Relaxed structures: monolayer HfS2 on Nb(110)

The learned potential PET-MAD placed the sheet on the contact. DFT then relaxed the sheet and the contact's outer planes.

The sheet on a slab of the contact (Hf6Nb36S12), relaxed in r2SCAN+rVV10:
54
Lattice="-7.2665 0 0 1.8166 -9.4394 0 0 0 26.1249" pbc="T T F"
Nb -3.129 -8.915 7.06
Nb 1.514 -7.866 7.06
Nb -1.11 -6.817 7.06
Nb -3.734 -5.769 7.06
Nb 0.908 -4.72 7.06
Nb -1.716 -3.671 7.06
Nb -4.34 -2.622 7.06
Nb 0.303 -1.573 7.06
Nb -2.321 -0.524 7.06
Nb -0.807 -8.391 9.311
Nb -3.431 -7.342 9.311
Nb 1.211 -6.293 9.311
Nb -1.413 -5.244 9.311
Nb -4.037 -4.195 9.311
Nb 0.606 -3.147 9.311
Nb -2.018 -2.098 9.311
Nb -4.643 -1.049 9.311
Nb 0 0 9.311
Nb -3.129 -8.915 11.64
Nb 1.514 -7.866 11.64
Nb -1.11 -6.817 11.64
Nb -3.734 -5.769 11.64
Nb 0.908 -4.72 11.64
Nb -1.716 -3.671 11.64
Nb -4.34 -2.622 11.64
Nb 0.303 -1.573 11.64
Nb -2.321 -0.524 11.64
Nb 0.509 -3.194 13.847
Nb -2.013 -2.027 13.892
Nb -7.189 -0.069 13.914
Nb -0.699 -8.42 13.972
Nb -3.343 -7.256 14.015
Nb -1.407 -5.206 14.022
Nb 1.214 -6.329 14.122
Nb -4.093 -4.162 14.118
Nb -4.657 -1.056 14.12
S -2.396 -8.704 15.815
S 1.14 -8.474 15.944
S -5.612 -2.777 15.926
S -4.289 -5.84 16.044
S -2.503 -3.094 15.971
S -0.43 -5.846 16.159
Hf -2.362 -0.657 16.91
Hf -6.06 -0.547 17.043
Hf -0.41 -3.56 17.224
Hf -2.365 -6.857 17.573
Hf 1.206 -6.782 17.818
Hf -4.133 -3.683 17.785
S -0.577 -1.48 18.549
S -4.164 -1.42 18.64
S -0.618 -8.071 18.838
S -4.168 -8.03 18.829
S -2.206 -4.746 18.896
S -6.065 -4.614 19.037

The sheet on a slab of the contact (Hf6Nb45S12), relaxed in r2SCAN+rVV10:
63
Lattice="-7.2665 0 0 1.8166 -9.4394 0 0 0 28.4718" pbc="T T F"
Nb -0.807 -8.391 7.084
Nb -3.431 -7.342 7.084
Nb 1.211 -6.293 7.084
Nb -1.413 -5.244 7.084
Nb -4.037 -4.195 7.084
Nb 0.606 -3.147 7.084
Nb -2.018 -2.098 7.084
Nb -4.643 -1.049 7.084
Nb 0 0 7.084
Nb -3.129 -8.915 9.315
Nb 1.514 -7.866 9.315
Nb -1.11 -6.817 9.315
Nb -3.734 -5.769 9.315
Nb 0.908 -4.72 9.315
Nb -1.716 -3.671 9.315
Nb -4.34 -2.622 9.315
Nb 0.303 -1.573 9.315
Nb -2.321 -0.524 9.315
Nb -0.807 -8.391 11.668
Nb -3.431 -7.342 11.668
Nb 1.211 -6.293 11.668
Nb -1.413 -5.244 11.668
Nb -4.037 -4.195 11.668
Nb 0.606 -3.147 11.668
Nb -2.018 -2.098 11.668
Nb -4.643 -1.049 11.668
Nb 0 0 11.668
Nb -3.129 -8.915 13.982
Nb 1.514 -7.866 13.982
Nb -1.11 -6.817 13.982
Nb -3.734 -5.769 13.982
Nb 0.908 -4.72 13.982
Nb -1.716 -3.671 13.982
Nb -4.34 -2.622 13.982
Nb 0.303 -1.573 13.982
Nb -2.321 -0.524 13.982
Nb 1.125 -6.338 16.171
Nb -1.394 -5.18 16.231
Nb -6.583 -3.215 16.248
Nb -0.811 -8.364 16.324
Nb -1.914 -2.139 16.292
Nb -4.566 -0.967 16.336
Nb -3.467 -7.303 16.441
Nb -4.055 -4.205 16.444
Nb -7.257 -0.036 16.441
S -3.61 -2.409 18.139
S -1.921 -6.201 18.325
S -5.009 -5.899 18.26
S -0.078 -2.162 18.271
S -3.691 -8.968 18.369
S 0.182 -8.961 18.475
Hf -1.761 -3.775 19.261
Hf -5.469 -3.664 19.376
Hf 0.184 -6.682 19.539
Hf -3.575 -0.535 19.868
Hf -3.535 -6.795 20.133
Hf -0.006 -0.468 20.143
S 0.025 -4.607 20.886
S -3.573 -4.533 20.984
S -5.374 -1.705 21.15
S -1.607 -7.876 21.218
S -1.837 -1.749 21.161
S -5.473 -7.739 21.36
